Relaxed surfaces of Cu6Zn2Ge (P-1)

Miller indices refer to the conventional cell with roughly a = 4.4 Å, b = 4.5 Å, c = 6.8 Å, alpha = 72.4°, beta = 71.0°, gamma = 60.0°. A slab's termination, or an adsorbate's site, needn't be the most stable one. Unless it was free, the lattice is the bulk crystal's, which may come from another functional.

A (001) slab (12 Cu, 2 Ge and 4 Zn atoms), relaxed in PBEsol with the first 6 atoms held:
18
Lattice="4.4513 0 0 2.2032 3.8625 0 0 0 24.7562" pbc="T T F"
Cu 4.267 0.062 11.315
Ge 2.037 1.357 11.312
Cu 4.259 2.652 11.309
Cu 2.687 0.078 13.444
Cu 2.695 2.655 13.442
Zn 4.88 1.35 13.48
Zn 2.869 0.028 6.921
Cu 5.109 1.324 7.106
Cu 2.86 2.613 7.119
Zn 3.634 1.35 9.139
Cu 1.396 0.064 9.178
Cu 5.828 2.642 9.172
Cu 1.221 0.101 15.541
Cu 3.418 1.416 15.546
Zn 5.655 2.705 15.53
Cu 4.118 0.12 17.632
Cu 1.877 1.403 17.636
Ge 4.082 2.684 17.782

A (1-11) slab (30 Cu, 5 Ge and 10 Zn atoms), relaxed in PBEsol:
45
Lattice="6.8257 0 0 1.5223 7.5737 0 0 0 22.7673" pbc="T T F"
Zn 3.989 0.602 6.923
Ge 6.885 3.942 7.026
Cu 4.485 3.112 7.146
Cu 4.984 5.635 7.13
Zn 3.034 7.28 7.097
Cu 6.43 1.412 7.185
Cu 2.046 2.256 7.221
Cu 2.509 4.757 7.196
Cu 7.427 6.474 7.199
Cu 3.553 1.99 9.204
Zn 4.046 4.533 9.174
Cu 4.566 7.043 9.21
Ge 5.463 0.3 9.286
Cu 1.107 1.117 9.301
Cu 6.005 2.82 9.275
Zn 1.582 3.636 9.341
Cu 6.509 5.336 9.267
Cu 2.116 6.181 9.321
Zn 2.649 0.883 11.288
Cu 3.141 3.395 11.324
Cu 3.662 5.933 11.308
Cu 5.086 1.73 11.373
Ge 5.594 4.227 11.384
Cu 1.222 5.059 11.443
Cu 6.102 6.724 11.394
Cu 0.7 2.521 11.459
Zn 1.713 7.571 11.479
Cu 2.247 2.273 13.446
Zn 2.781 4.818 13.426
Ge 4.203 0.58 13.482
Cu 4.679 3.118 13.5
Cu 5.183 5.634 13.492
Cu 3.256 7.337 13.466
Cu 6.622 1.411 13.558
Zn 7.142 3.921 13.594
Cu 7.635 6.464 13.563
Cu 2.317 6.198 15.546
Cu 3.761 1.98 15.568
Cu 6.204 2.819 15.637
Cu 1.854 3.697 15.571
Cu 6.703 5.342 15.622
Cu 4.758 7.042 15.583
Zn 1.329 1.174 15.671
Ge 4.303 4.512 15.741
Zn 5.677 0.278 15.844

A (210) slab (30 Cu, 5 Ge and 10 Zn atoms), relaxed in PBEsol:
45
Lattice="6.8486 0 0 -1.2507 7.6314 0 0 0 22.6056" pbc="T T F"
Ge 1.466 0.222 7.019
Zn 3.535 1.973 7.032
Zn 4.975 6.095 6.964
Cu 5.89 1.031 7.128
Cu 1.022 2.763 7.139
Cu 5.456 3.616 7.146
Cu 0.588 5.306 7.142
Cu 2.605 7.022 7.134
Cu 3.015 4.471 7.166
Cu 4.423 0.758 9.193
Cu 2.004 1.576 9.221
Zn 6.378 2.389 9.188
Cu 3.997 3.304 9.233
Ge 1.573 4.142 9.227
Cu 5.981 4.973 9.206
Zn 3.635 5.895 9.217
Cu 1.143 6.698 9.197
Cu 5.611 7.525 9.209
Ge 2.933 0.439 11.303
Cu 0.492 1.262 11.319
Zn 4.973 2.184 11.318
Cu 2.505 2.973 11.303
Cu 0.088 3.82 11.303
Cu 4.527 4.69 11.302
Cu 2.11 5.536 11.302
Zn -0.358 6.325 11.288
Cu 4.123 7.248 11.287
Cu 1.443 0.12 13.412
Cu 5.853 0.984 13.396
Cu 3.472 1.811 13.409
Zn 0.98 2.614 13.389
Cu 5.483 3.536 13.4
Ge 3.042 4.368 13.379
Cu 0.618 5.205 13.372
Zn 5.086 6.121 13.417
Cu 2.611 6.933 13.384
Cu 1.6 4.038 15.439
Cu 2.01 1.487 15.471
Cu 4.027 3.203 15.464
Cu 6.008 4.893 15.46
Cu 3.593 5.747 15.467
Cu 5.574 7.479 15.478
Ge 4.4 0.656 15.587
Zn -0.36 2.414 15.642
Zn 1.08 6.537 15.573

A (122) slab (30 Cu, 5 Ge and 10 Zn atoms), relaxed in PBEsol:
45
Lattice="6.9475 0 0 1.5579 7.5349 0 0 0 22.53" pbc="T T F"
Zn 2.876 3.308 6.985
Ge 5.406 4.213 6.976
Zn 7.958 5.126 7.029
Cu 6.886 0.056 7.109
Cu 2.375 0.838 7.121
Cu 4.908 1.684 7.109
Cu 7.379 2.556 7.108
Cu 3.467 5.855 7.089
Cu 5.94 6.731 7.121
Ge 3.865 0.624 9.186
Zn 6.413 1.529 9.198
Cu 1.898 2.295 9.163
Cu 4.397 3.163 9.178
Cu 6.868 4.012 9.173
Cu 2.385 4.767 9.156
Cu 4.909 5.615 9.176
Cu 7.395 6.488 9.192
Zn 2.894 7.249 9.16
Zn 1.338 3.649 11.229
Cu 1.918 6.206 11.236
Cu 5.351 0.399 11.273
Cu 0.866 1.161 11.257
Cu 3.363 2.039 11.261
Cu 5.857 2.889 11.294
Ge 3.887 4.547 11.265
Zn 6.436 5.446 11.301
Cu 4.411 7.056 11.269
Zn 6.752 0.031 13.332
Ge 2.352 0.936 13.344
Cu 7.328 2.607 13.338
Zn 4.881 1.846 13.37
Cu 2.866 3.48 13.354
Cu 5.39 4.328 13.374
Cu 7.855 5.083 13.357
Cu 3.378 5.932 13.352
Cu 5.877 6.8 13.367
Cu 3.842 0.722 15.409
Cu 6.278 1.504 15.421
Cu 1.835 2.363 15.409
Cu 4.308 3.24 15.441
Cu 7.343 6.539 15.422
Cu 2.866 7.411 15.421
Zn 6.764 3.969 15.501
Zn 4.899 5.786 15.545
Ge 2.369 4.882 15.554
